Relaxed structures from a DFT study of the etch step HBr(g) → Br (on 1 Ga) + H (on 1 OH) (HBr splitting its H-Br bond, starting over Ga and O) on hydroxylated β-Ga2O3(010), with 5.8 terminal OH and 5.8 bridging OH per nm²

They can include metastable forms, forms that only their symmetry keeps from distorting, and reference structures, such as a clean host or a free molecule. Many lattices were held, and may come from another functional. Learned potentials proposed many of the starting structures, and made any amorphous part.

A slab (48 Ga, 32 H and 88 O atoms), relaxed in r2SCAN+rVV10 with the first 64 atoms held:
168
Lattice="11.595 0 0 -2.9132 11.8541 0 0 0 27.5" pbc="T T F"
H 0.086 2.013 6
H 5.876 2.017 6.003
H 3.481 5.823 6.08
H 9.279 5.826 6.08
H 0.776 6.104 6.14
H 6.575 6.106 6.142
H 3.143 9.469 6.338
H 8.938 9.467 6.337
O 2.661 6.245 6.365
O 8.458 6.245 6.366
O -0.102 5.953 6.536
O 5.697 5.956 6.537
O 2.764 10.25 6.752
O 8.56 10.249 6.751
O -0.211 1.915 6.909
O 5.583 1.913 6.912
H -0.789 7.461 7.334
H 5.008 7.463 7.335
H 4.661 0.448 7.402
H 10.461 0.448 7.402
H -1.98 11.414 7.382
H 3.818 11.414 7.382
H 4.384 3.201 7.571
H 10.173 3.206 7.567
Ga 0.117 4.928 8.009
Ga 5.914 4.929 8.009
Ga 2.827 6.977 7.999
Ga 8.624 6.977 8
O 1.466 0.061 8.066
O 7.263 0.061 8.067
O -1.32 7.886 8.054
O 4.477 7.888 8.054
O 1.3 11.826 8.139
O 7.098 11.827 8.137
O 1.547 3.789 8.156
O 7.344 3.789 8.156
O 4.306 3.982 8.152
O 10.102 3.982 8.155
O 1.374 8.075 8.207
O 7.172 8.075 8.207
Ga 1.709 9.922 8.244
Ga 7.506 9.922 8.243
Ga 1.116 1.959 8.26
Ga 6.912 1.959 8.261
Ga 2.921 4.041 9.534
Ga 8.717 4.042 9.535
Ga 4.236 1.048 9.645
Ga 10.034 1.049 9.644
O 2.686 2.036 9.598
O 8.483 2.036 9.598
O 0.06 5.902 9.586
O 5.857 5.903 9.587
O 2.857 5.961 9.554
O 8.654 5.961 9.555
Ga -0.029 7.827 9.558
Ga 5.768 7.827 9.558
O 0.17 9.835 9.603
O 5.967 9.835 9.604
Ga -1.381 10.825 9.586
Ga 4.416 10.825 9.586
O 2.834 9.941 9.747
O 8.632 9.941 9.747
O 0.026 1.931 9.768
O 5.823 1.93 9.769
O -1.293 7.889 11.047
O 4.504 7.889 11.047
O 1.545 3.848 11.139
O 7.342 3.848 11.139
O 4.15 3.97 11.054
O 9.948 3.97 11.055
Ga -0.037 4.837 11.074
Ga 5.761 4.838 11.075
Ga 2.898 7.002 11.081
Ga 8.695 7.003 11.081
O 1.328 8.014 11.146
O 7.125 8.015 11.146
O 4.277 0.048 11.197
O 10.074 0.049 11.196
Ga 1.326 1.869 11.228
Ga 7.124 1.87 11.229
Ga 1.555 9.991 11.223
Ga 7.352 9.992 11.223
O -1.402 11.813 11.166
O 4.396 11.813 11.166
Ga 2.984 4.04 12.576
Ga 8.782 4.04 12.576
O 0.049 5.904 12.58
O 5.846 5.904 12.58
O 2.817 5.959 12.606
O 8.614 5.959 12.605
Ga -0.126 7.822 12.579
Ga 5.67 7.822 12.579
Ga 4.353 1.063 12.748
Ga 10.151 1.063 12.747
O 2.771 2.058 12.675
O 8.569 2.058 12.675
O 0.098 9.803 12.665
O 5.896 9.802 12.665
Ga -1.474 10.814 12.73
Ga 4.323 10.815 12.73
O 0.171 1.932 12.758
O 5.968 1.931 12.758
O 2.712 9.933 12.763
O 8.509 9.933 12.763
O 4.295 4 14.02
O 10.093 4 14.019
O -1.414 7.853 14.038
O 4.385 7.853 14.04
Ga 0.085 4.894 14.104
Ga 5.882 4.894 14.104
O 1.645 3.912 14.189
O 7.442 3.912 14.188
Ga 2.802 6.957 14.157
Ga 8.599 6.955 14.157
O 1.243 7.943 14.182
O 7.041 7.943 14.183
O 4.267 0.033 14.277
O 10.064 0.033 14.275
Ga 1.41 1.898 14.28
Ga 7.207 1.897 14.279
Ga 1.449 9.958 14.257
Ga 7.248 9.958 14.256
O -1.437 11.827 14.288
O 4.361 11.827 14.288
Ga 3.215 3.998 15.542
Ga 9.013 3.998 15.542
O 0.113 5.948 15.638
O 5.91 5.947 15.639
Ga -0.296 7.847 15.555
Ga 5.504 7.846 15.556
O 0.048 9.695 15.618
O 5.847 9.696 15.618
O 0.021 1.974 15.67
O 5.819 1.974 15.67
O 2.777 2.167 15.67
O 8.575 2.167 15.67
O 2.861 5.893 15.706
O 8.659 5.891 15.706
Ga 4.21 1.024 15.85
Ga 10.007 1.023 15.849
O 2.741 9.885 15.775
O 8.538 9.885 15.775
Ga -1.405 10.802 15.842
Ga 4.393 10.802 15.841
H -0.045 2.757 16.251
H 5.756 2.756 16.252
H -0.347 5.455 16.362
H 5.449 5.453 16.362
H 3.4 6.408 16.385
H 9.197 6.408 16.385
H 2.203 10.312 16.489
H 8 10.312 16.489
O 4.549 4.049 16.897
O 10.348 4.047 16.896
O -1.367 7.511 17.045
O 4.433 7.512 17.047
O 1.527 11.837 17.315
O 7.324 11.835 17.314
H -1.776 8.292 17.432
H 4.026 8.294 17.434
O -1.238 11.543 17.477
O 4.561 11.543 17.477
H 0.65 11.684 17.714
H 6.447 11.682 17.713
H 0.846 0.096 17.762
H 6.646 0.098 17.762
H 4.248 4.036 17.81
H 10.048 4.028 17.809

A slab (1 Br, 48 Ga, 33 H and 88 O atoms), relaxed in r2SCAN+rVV10 with the first 64 atoms held:
170
Lattice="11.595 0 0 -2.9132 11.8541 0 0 0 27.5" pbc="T T F"
H 0.086 2.013 6
H 5.876 2.017 6.003
H 3.481 5.823 6.08
H 9.279 5.826 6.08
H 0.776 6.104 6.14
H 6.575 6.106 6.142
H 3.143 9.469 6.338
H 8.938 9.467 6.337
O 2.661 6.245 6.365
O 8.458 6.245 6.366
O -0.102 5.953 6.536
O 5.697 5.956 6.537
O 2.764 10.25 6.752
O 8.56 10.249 6.751
O -0.211 1.915 6.909
O 5.583 1.913 6.912
H -0.789 7.461 7.334
H 5.008 7.463 7.335
H 4.661 0.448 7.402
H 10.461 0.448 7.402
H -1.98 11.414 7.382
H 3.818 11.414 7.382
H 4.384 3.201 7.571
H 10.173 3.206 7.567
Ga 0.117 4.928 8.009
Ga 5.914 4.929 8.009
Ga 2.827 6.977 7.999
Ga 8.624 6.977 8
O 1.466 0.061 8.066
O 7.263 0.061 8.067
O -1.32 7.886 8.054
O 4.477 7.888 8.054
O 1.3 11.826 8.139
O 7.098 11.827 8.137
O 1.547 3.789 8.156
O 7.344 3.789 8.156
O 4.306 3.982 8.152
O 10.102 3.982 8.155
O 1.374 8.075 8.207
O 7.172 8.075 8.207
Ga 1.709 9.922 8.244
Ga 7.506 9.922 8.243
Ga 1.116 1.959 8.26
Ga 6.912 1.959 8.261
Ga 2.921 4.041 9.534
Ga 8.717 4.042 9.535
Ga 4.236 1.048 9.645
Ga 10.034 1.049 9.644
O 2.686 2.036 9.598
O 8.483 2.036 9.598
O 0.06 5.902 9.586
O 5.857 5.903 9.587
O 2.857 5.961 9.554
O 8.654 5.961 9.555
Ga -0.029 7.827 9.558
Ga 5.768 7.827 9.558
O 0.17 9.835 9.603
O 5.967 9.835 9.604
Ga -1.381 10.825 9.586
Ga 4.416 10.825 9.586
O 2.834 9.941 9.747
O 8.632 9.941 9.747
O 0.026 1.931 9.768
O 5.823 1.93 9.769
O 1.551 3.858 11.148
O 7.34 3.855 11.138
O 4.141 3.98 11.083
O 9.946 3.978 11.058
Ga -0.033 4.841 11.085
Ga 5.754 4.845 11.089
Ga 2.904 6.988 11.091
Ga 8.698 7.007 11.075
O -1.29 7.892 11.052
O 4.509 7.882 11.053
O 1.33 8.002 11.148
O 7.122 8.01 11.143
O -1.393 11.828 11.143
O 4.279 0.036 11.189
O 10.076 0.049 11.196
Ga 1.334 1.891 11.217
Ga 7.125 1.878 11.226
Ga 1.56 9.978 11.219
Ga 7.34 9.989 11.211
O 4.394 11.819 11.159
Ga 3.002 4.049 12.65
Ga 8.772 4.053 12.58
O 0.048 5.895 12.605
O 5.821 5.887 12.613
O 2.824 5.971 12.631
O 8.616 5.973 12.6
Ga -0.117 7.808 12.583
Ga 5.678 7.812 12.587
Ga 4.359 1.054 12.731
Ga 10.153 1.073 12.74
O 0.171 1.942 12.739
O 2.78 2.05 12.665
O 8.568 2.061 12.668
O 0.113 9.788 12.667
O 5.906 9.812 12.653
O 2.732 9.906 12.745
O 8.517 9.933 12.743
Ga -1.46 10.792 12.664
Ga 4.328 10.811 12.713
O 5.961 1.941 12.752
O 10.059 4.008 14.03
O 4.216 3.981 14.149
Ga 0.075 4.855 14.125
Ga 5.807 4.865 14.147
Ga 8.612 6.972 14.146
O -1.397 7.887 14.052
O 4.406 7.906 14.05
Ga 1.445 1.913 14.225
O 1.643 3.893 14.209
O 7.411 3.919 14.191
Ga 2.844 6.963 14.184
O 1.264 7.953 14.215
O 7.062 7.972 14.161
Ga 7.249 9.968 14.221
O -1.427 11.823 14.208
O 1.386 11.841 14.24
O 10.108 0.048 14.285
Ga 7.213 1.907 14.265
Ga 1.502 9.927 14.254
O 4.38 11.829 14.261
O 0.053 2.034 15.619
O 8.575 2.165 15.642
Ga 8.959 4.027 15.551
O 0.112 5.938 15.636
O 5.933 5.984 15.626
Ga -0.271 7.826 15.567
Ga 5.535 7.867 15.564
O 5.914 9.722 15.623
O 5.88 1.946 15.69
O 2.792 2.014 15.658
O 2.94 5.946 15.721
O 8.643 5.935 15.693
O 0.083 9.707 15.682
Ga -1.38 10.767 15.688
Ga 4.303 0.99 15.793
Ga 10.036 1.103 15.821
Ga 3.103 3.977 15.799
O 2.802 9.907 15.774
O 8.588 9.878 15.798
Ga 4.455 10.824 15.822
H 5.684 2.79 16.193
H 0.184 2.719 16.308
H -0.279 5.435 16.392
H 5.503 5.474 16.359
H 9.213 6.42 16.365
H 3.41 6.461 16.434
H 2.267 10.314 16.5
H 8.031 10.346 16.466
O 4.754 3.981 16.819
H 1.753 1.018 16.921
O 10.199 4.053 16.937
O -1.361 7.53 17.049
O 4.538 7.584 17.102
O 1.444 0.119 17.221
O 10.439 0.07 17.291
H -1.866 8.301 17.327
O 1.607 11.81 17.282
O 4.761 11.615 17.419
H 0.469 0.207 17.483
H 4.21 8.373 17.543
H 6.961 0.365 17.658
H 4.532 3.936 17.757
H 9.907 4.258 17.829
H 0.83 11.726 17.842
H 6.693 11.749 17.769
Br 1.722 3.883 17.867

A slab (1 Br, 48 Ga, 33 H and 88 O atoms), relaxed in r2SCAN+rVV10 with the first 64 atoms held:
170
Lattice="11.595 0 0 -2.9132 11.8541 0 0 0 27.5" pbc="T T F"
H 0.086 2.013 6
H 5.876 2.017 6.003
H 3.481 5.823 6.08
H 9.279 5.826 6.08
H 0.776 6.104 6.14
H 6.575 6.106 6.142
H 3.143 9.469 6.338
H 8.938 9.467 6.337
O 2.661 6.245 6.365
O 8.458 6.245 6.366
O -0.102 5.953 6.536
O 5.697 5.956 6.537
O 2.764 10.25 6.752
O 8.56 10.249 6.751
O -0.211 1.915 6.909
O 5.583 1.913 6.912
H -0.789 7.461 7.334
H 5.008 7.463 7.335
H 4.661 0.448 7.402
H 10.461 0.448 7.402
H -1.98 11.414 7.382
H 3.818 11.414 7.382
H 4.384 3.201 7.571
H 10.173 3.206 7.567
Ga 0.117 4.928 8.009
Ga 5.914 4.929 8.009
Ga 2.827 6.977 7.999
Ga 8.624 6.977 8
O 1.466 0.061 8.066
O 7.263 0.061 8.067
O -1.32 7.886 8.054
O 4.477 7.888 8.054
O 1.3 11.826 8.139
O 7.098 11.827 8.137
O 1.547 3.789 8.156
O 7.344 3.789 8.156
O 4.306 3.982 8.152
O 10.102 3.982 8.155
O 1.374 8.075 8.207
O 7.172 8.075 8.207
Ga 1.709 9.922 8.244
Ga 7.506 9.922 8.243
Ga 1.116 1.959 8.26
Ga 6.912 1.959 8.261
Ga 2.921 4.041 9.534
Ga 8.717 4.042 9.535
Ga 4.236 1.048 9.645
Ga 10.034 1.049 9.644
O 2.686 2.036 9.598
O 8.483 2.036 9.598
O 0.06 5.902 9.586
O 5.857 5.903 9.587
O 2.857 5.961 9.554
O 8.654 5.961 9.555
Ga -0.029 7.827 9.558
Ga 5.768 7.827 9.558
O 0.17 9.835 9.603
O 5.967 9.835 9.604
Ga -1.381 10.825 9.586
Ga 4.416 10.825 9.586
O 2.834 9.941 9.747
O 8.632 9.941 9.747
O 0.026 1.931 9.768
O 5.823 1.93 9.769
O 4.509 7.889 11.047
O 1.543 3.855 11.134
O 7.344 3.85 11.135
O 4.151 3.968 11.053
O 9.947 3.975 11.054
Ga -0.038 4.847 11.083
Ga 5.76 4.837 11.074
Ga 2.895 7.013 11.074
Ga 8.702 7 11.082
O -1.288 7.887 11.07
O 7.13 8.011 11.147
O 4.269 0.049 11.196
O 10.079 0.041 11.194
Ga 1.323 1.875 11.226
Ga 7.125 1.867 11.224
O 1.322 8.013 11.15
Ga 1.544 9.987 11.216
Ga 7.358 9.986 11.225
O -1.409 11.816 11.164
O 4.401 11.811 11.163
Ga 2.978 4.049 12.571
Ga 8.775 4.036 12.57
O 0.04 5.905 12.596
O 5.863 5.901 12.58
O 2.82 5.964 12.594
O 8.637 5.965 12.614
Ga -0.137 7.825 12.629
Ga 5.683 7.814 12.574
Ga 4.341 1.076 12.741
Ga 10.148 1.061 12.74
O 0.156 1.948 12.747
O 5.959 1.934 12.743
O 8.563 2.048 12.666
O 2.76 2.071 12.668
O 0.095 9.805 12.656
O 5.902 9.794 12.665
O 2.71 9.937 12.75
Ga -1.476 10.816 12.726
Ga 4.325 10.808 12.722
O 8.518 9.911 12.772
O 4.282 4.008 14.016
O 10.075 3.966 14.015
O 4.402 7.848 14.027
Ga 0.048 4.893 14.118
Ga 5.876 4.893 14.107
Ga 2.817 6.956 14.146
O 1.618 3.924 14.189
O 7.428 3.892 14.17
Ga 8.655 6.969 14.157
O -1.344 7.837 14.166
O 1.265 7.947 14.185
O 7.076 7.941 14.209
Ga 1.449 9.986 14.232
O 1.448 0.008 14.261
O 10.073 0.014 14.263
O 4.264 0.058 14.273
Ga 1.396 1.928 14.267
Ga 7.182 1.887 14.263
Ga 7.236 9.938 14.253
O 4.362 11.821 14.278
Ga 8.983 3.95 15.525
Ga 3.206 4.001 15.544
O 0.029 9.761 15.542
O 5.799 1.999 15.646
O 5.889 5.942 15.641
Ga 5.48 7.842 15.568
O 5.843 9.691 15.616
O 0.002 1.972 15.672
O 8.546 2.13 15.663
O 2.763 2.172 15.659
O 8.588 5.828 15.669
O -0.052 5.921 15.658
O 2.822 5.883 15.682
Ga -0.079 7.868 15.694
O 2.762 9.866 15.717
Ga 9.992 1.01 15.825
O 8.535 9.935 15.838
Ga 4.388 10.805 15.84
Ga -1.381 10.874 15.822
Ga 4.202 1.033 15.862
H -0.073 2.758 16.246
H 5.791 2.74 16.278
H -0.364 5.403 16.435
H 5.402 5.447 16.351
H 9.025 6.277 16.414
H 3.336 6.402 16.382
H 2.223 10.139 16.492
H 7.987 10.452 16.507
H 9.154 8.667 16.647
O 10.246 4.027 16.944
O 4.514 4.065 16.916
O 4.404 7.482 17.037
O -1.852 7.911 16.955
O 4.486 0.03 17.336
O 7.311 11.809 17.287
H 3.89 8.211 17.402
O -1.22 11.584 17.469
O 4.559 11.565 17.463
H 0.881 0.172 17.748
H 6.433 11.65 17.686
H 6.62 0.054 17.769
H 9.945 3.732 17.809
H 4.183 4.203 17.809
H -1.454 8.144 17.812
H 0.716 11.699 17.759
Br 1.066 7.832 17.881

A slab (1 Br, 48 Ga, 33 H and 88 O atoms), relaxed in r2SCAN+rVV10 with the first 64 atoms held:
170
Lattice="11.595 0 0 -2.9132 11.8541 0 0 0 27.5" pbc="T T F"
H 0.086 2.013 6
H 5.876 2.017 6.003
H 3.481 5.823 6.08
H 9.279 5.826 6.08
H 0.776 6.104 6.14
H 6.575 6.106 6.142
H 3.143 9.469 6.338
H 8.938 9.467 6.337
O 2.661 6.245 6.365
O 8.458 6.245 6.366
O -0.102 5.953 6.536
O 5.697 5.956 6.537
O 2.764 10.25 6.752
O 8.56 10.249 6.751
O -0.211 1.915 6.909
O 5.583 1.913 6.912
H -0.789 7.461 7.334
H 5.008 7.463 7.335
H 4.661 0.448 7.402
H 10.461 0.448 7.402
H -1.98 11.414 7.382
H 3.818 11.414 7.382
H 4.384 3.201 7.571
H 10.173 3.206 7.567
Ga 0.117 4.928 8.009
Ga 5.914 4.929 8.009
Ga 2.827 6.977 7.999
Ga 8.624 6.977 8
O 1.466 0.061 8.066
O 7.263 0.061 8.067
O -1.32 7.886 8.054
O 4.477 7.888 8.054
O 1.3 11.826 8.139
O 7.098 11.827 8.137
O 1.547 3.789 8.156
O 7.344 3.789 8.156
O 4.306 3.982 8.152
O 10.102 3.982 8.155
O 1.374 8.075 8.207
O 7.172 8.075 8.207
Ga 1.709 9.922 8.244
Ga 7.506 9.922 8.243
Ga 1.116 1.959 8.26
Ga 6.912 1.959 8.261
Ga 2.921 4.041 9.534
Ga 8.717 4.042 9.535
Ga 4.236 1.048 9.645
Ga 10.034 1.049 9.644
O 2.686 2.036 9.598
O 8.483 2.036 9.598
O 0.06 5.902 9.586
O 5.857 5.903 9.587
O 2.857 5.961 9.554
O 8.654 5.961 9.555
Ga -0.029 7.827 9.558
Ga 5.768 7.827 9.558
O 0.17 9.835 9.603
O 5.967 9.835 9.604
Ga -1.381 10.825 9.586
Ga 4.416 10.825 9.586
O 2.834 9.941 9.747
O 8.632 9.941 9.747
O 0.026 1.931 9.768
O 5.823 1.93 9.769
O -1.294 7.893 11.046
O 4.503 7.889 11.047
O 1.543 3.847 11.14
O 7.341 3.847 11.137
O 4.148 3.971 11.055
O 9.948 3.968 11.053
Ga -0.037 4.838 11.076
Ga 5.76 4.838 11.075
Ga 2.897 7.002 11.081
Ga 8.695 7.006 11.078
O 1.326 8.016 11.148
O 7.124 8.015 11.145
O 4.274 0.046 11.196
O 10.074 0.048 11.195
Ga 1.326 1.869 11.228
Ga 7.123 1.869 11.228
Ga 1.555 9.991 11.223
Ga 7.35 9.991 11.222
O -1.401 11.812 11.166
O 4.395 11.813 11.165
Ga 2.982 4.04 12.578
Ga 8.78 4.039 12.573
O 0.045 5.907 12.582
O 5.845 5.904 12.58
O 2.811 5.96 12.606
O 8.615 5.959 12.599
Ga -0.13 7.824 12.579
Ga 5.668 7.822 12.581
Ga 4.35 1.058 12.748
Ga 10.148 1.058 12.749
O 2.77 2.055 12.676
O 8.569 2.056 12.672
O 0.096 9.804 12.679
O 5.894 9.803 12.665
Ga -1.478 10.815 12.73
Ga 4.321 10.814 12.729
O 0.171 1.922 12.759
O 5.965 1.927 12.755
O 2.709 9.935 12.763
O 8.506 9.935 12.763
O 4.292 4.001 14.02
O 10.093 3.995 14.015
O -1.424 7.86 14.033
O 4.374 7.855 14.036
Ga 0.082 4.894 14.105
Ga 5.879 4.894 14.106
O 1.64 3.912 14.185
O 7.439 3.909 14.178
Ga 2.793 6.954 14.16
Ga 8.59 6.951 14.151
O 1.234 7.947 14.191
O 7.034 7.943 14.179
O 4.261 0.03 14.28
O 10.068 0.03 14.28
Ga 1.41 1.898 14.278
Ga 7.208 1.899 14.273
Ga 1.451 9.955 14.26
Ga 7.245 9.953 14.257
O -1.432 11.822 14.294
O 4.369 11.831 14.283
Ga 3.212 4.003 15.545
Ga 9.012 3.997 15.537
O 0.098 5.945 15.644
O 5.902 5.951 15.637
Ga -0.32 7.829 15.555
Ga 5.48 7.847 15.56
O 5.849 9.691 15.62
O 0.024 1.974 15.671
O 5.821 1.982 15.66
O 2.775 2.171 15.668
O 8.576 2.168 15.666
O 2.85 5.89 15.706
O 8.642 5.878 15.69
O 0.054 9.681 15.674
Ga 4.213 1.036 15.844
O 2.756 9.904 15.755
O 8.535 9.889 15.784
Ga -1.409 10.803 15.847
Ga 4.41 10.813 15.841
Ga 10.009 1.028 15.851
H -0.033 2.753 16.258
H 5.768 2.755 16.255
H -0.364 5.44 16.363
H 5.439 5.454 16.358
H 3.392 6.415 16.385
H 9.176 6.415 16.37
H 2.237 10.324 16.483
H 7.994 10.332 16.489
O 4.549 4.046 16.897
O 10.349 4.05 16.893
O -1.466 7.512 17.002
O 4.4 7.496 17.036
O 4.441 0.002 17.314
H -1.945 8.289 17.31
O 7.332 11.83 17.309
H 3.918 8.243 17.41
O -1.225 11.537 17.486
O 4.572 11.567 17.469
H 0.724 9.341 17.688
H 0.655 11.746 17.739
H 6.459 11.681 17.718
H 0.859 0.077 17.788
H 6.647 0.089 17.77
H 4.248 4.077 17.81
H 10.049 4.07 17.806
Br 1.424 8.588 18.695

A slab (1 Br, 48 Ga, 33 H and 88 O atoms), relaxed in r2SCAN+rVV10 with the first 64 atoms held:
170
Lattice="11.595 0 0 -2.9132 11.8541 0 0 0 27.5" pbc="T T F"
H 0.086 2.013 6
H 5.876 2.017 6.003
H 3.481 5.823 6.08
H 9.279 5.826 6.08
H 0.776 6.104 6.14
H 6.575 6.106 6.142
H 3.143 9.469 6.338
H 8.938 9.467 6.337
O 2.661 6.245 6.365
O 8.458 6.245 6.366
O -0.102 5.953 6.536
O 5.697 5.956 6.537
O 2.764 10.25 6.752
O 8.56 10.249 6.751
O -0.211 1.915 6.909
O 5.583 1.913 6.912
H -0.789 7.461 7.334
H 5.008 7.463 7.335
H 4.661 0.448 7.402
H 10.461 0.448 7.402
H -1.98 11.414 7.382
H 3.818 11.414 7.382
H 4.384 3.201 7.571
H 10.173 3.206 7.567
Ga 0.117 4.928 8.009
Ga 5.914 4.929 8.009
Ga 2.827 6.977 7.999
Ga 8.624 6.977 8
O 1.466 0.061 8.066
O 7.263 0.061 8.067
O -1.32 7.886 8.054
O 4.477 7.888 8.054
O 1.3 11.826 8.139
O 7.098 11.827 8.137
O 1.547 3.789 8.156
O 7.344 3.789 8.156
O 4.306 3.982 8.152
O 10.102 3.982 8.155
O 1.374 8.075 8.207
O 7.172 8.075 8.207
Ga 1.709 9.922 8.244
Ga 7.506 9.922 8.243
Ga 1.116 1.959 8.26
Ga 6.912 1.959 8.261
Ga 2.921 4.041 9.534
Ga 8.717 4.042 9.535
Ga 4.236 1.048 9.645
Ga 10.034 1.049 9.644
O 2.686 2.036 9.598
O 8.483 2.036 9.598
O 0.06 5.902 9.586
O 5.857 5.903 9.587
O 2.857 5.961 9.554
O 8.654 5.961 9.555
Ga -0.029 7.827 9.558
Ga 5.768 7.827 9.558
O 0.17 9.835 9.603
O 5.967 9.835 9.604
Ga -1.381 10.825 9.586
Ga 4.416 10.825 9.586
O 2.834 9.941 9.747
O 8.632 9.941 9.747
O 0.026 1.931 9.768
O 5.823 1.93 9.769
O -1.288 7.885 11.048
O 7.338 3.854 11.135
O 4.14 3.973 11.089
O 9.944 3.975 11.056
Ga -0.035 4.836 11.083
Ga 5.754 4.844 11.087
Ga 2.904 6.99 11.088
Ga 8.699 7.003 11.077
O 4.51 7.879 11.052
O 1.331 8.003 11.141
O 7.126 8.009 11.143
O 4.272 0.048 11.194
O 10.072 0.048 11.19
Ga 1.33 1.886 11.207
Ga 7.12 1.877 11.227
O 1.553 3.853 11.155
Ga 1.555 9.984 11.214
Ga 7.346 9.991 11.219
O -1.395 11.829 11.151
O 4.389 11.819 11.163
Ga 8.772 4.05 12.579
Ga 2.996 4.051 12.65
O 0.053 5.886 12.601
O 5.811 5.881 12.614
O 2.821 5.969 12.631
O 8.606 5.964 12.599
Ga -0.117 7.806 12.577
Ga 5.69 7.816 12.583
O 0.105 9.799 12.647
O 5.911 9.815 12.649
Ga 4.354 1.068 12.734
Ga 10.134 1.065 12.735
O 0.142 1.959 12.713
O 2.764 2.058 12.702
O 8.557 2.061 12.666
O 2.723 9.915 12.739
O 8.52 9.939 12.747
Ga -1.464 10.808 12.696
Ga 4.329 10.804 12.718
O 5.955 1.953 12.756
O 10.069 4.004 14.027
O -1.411 7.869 14.028
O 4.413 7.919 14.033
Ga 0.073 4.877 14.136
Ga 5.808 4.856 14.143
O 4.29 0.001 14.242
Ga 1.368 1.906 14.192
O 7.411 3.912 14.19
O 4.193 3.993 14.171
Ga 2.836 7.014 14.153
Ga 8.603 6.958 14.151
O 1.24 7.953 14.164
O 7.065 7.973 14.161
Ga 1.461 9.93 14.226
Ga 7.274 9.974 14.245
O -1.421 11.846 14.232
O 10.096 0.052 14.273
Ga 7.22 1.902 14.268
O 1.634 3.878 14.261
O 4.357 11.825 14.273
O 8.586 2.152 15.638
Ga 8.969 4.008 15.55
O 0.116 5.973 15.634
O 5.934 5.991 15.608
Ga -0.307 7.858 15.553
Ga 5.542 7.873 15.551
O 0.064 9.715 15.621
O 5.901 9.724 15.608
O 0.072 1.985 15.65
O 2.839 2 15.728
O 5.865 1.98 15.675
O 8.647 5.912 15.694
O 2.938 6.044 15.72
O 2.783 9.858 15.72
Ga 4.393 0.902 15.833
Ga 10.038 1.061 15.845
Ga 3.104 4.117 15.803
O 8.577 9.925 15.791
Ga -1.378 10.839 15.796
Ga 4.43 10.797 15.823
H 5.65 2.819 16.182
H 0.105 2.738 16.277
H -0.267 5.477 16.398
H 5.525 5.488 16.357
H 9.201 6.41 16.373
H 3.427 6.569 16.425
H 2.298 1.708 16.504
H 2.256 10.183 16.485
H 8.028 10.389 16.479
O 4.755 4.018 16.812
O 10.259 4.044 16.896
O -1.391 7.543 17.031
O 4.548 7.584 17.094
O 1.729 0.019 17.286
O 10.3 0 17.297
H -1.871 8.316 17.346
O 1.621 11.783 17.346
O 4.609 11.502 17.472
H 4.282 8.368 17.584
H 0.866 0.208 17.686
H 0.741 11.668 17.742
H 6.518 11.685 17.707
H 6.705 0.055 17.789
Br 1.761 3.956 17.846
H 4.543 3.962 17.751
H 9.994 4.048 17.82
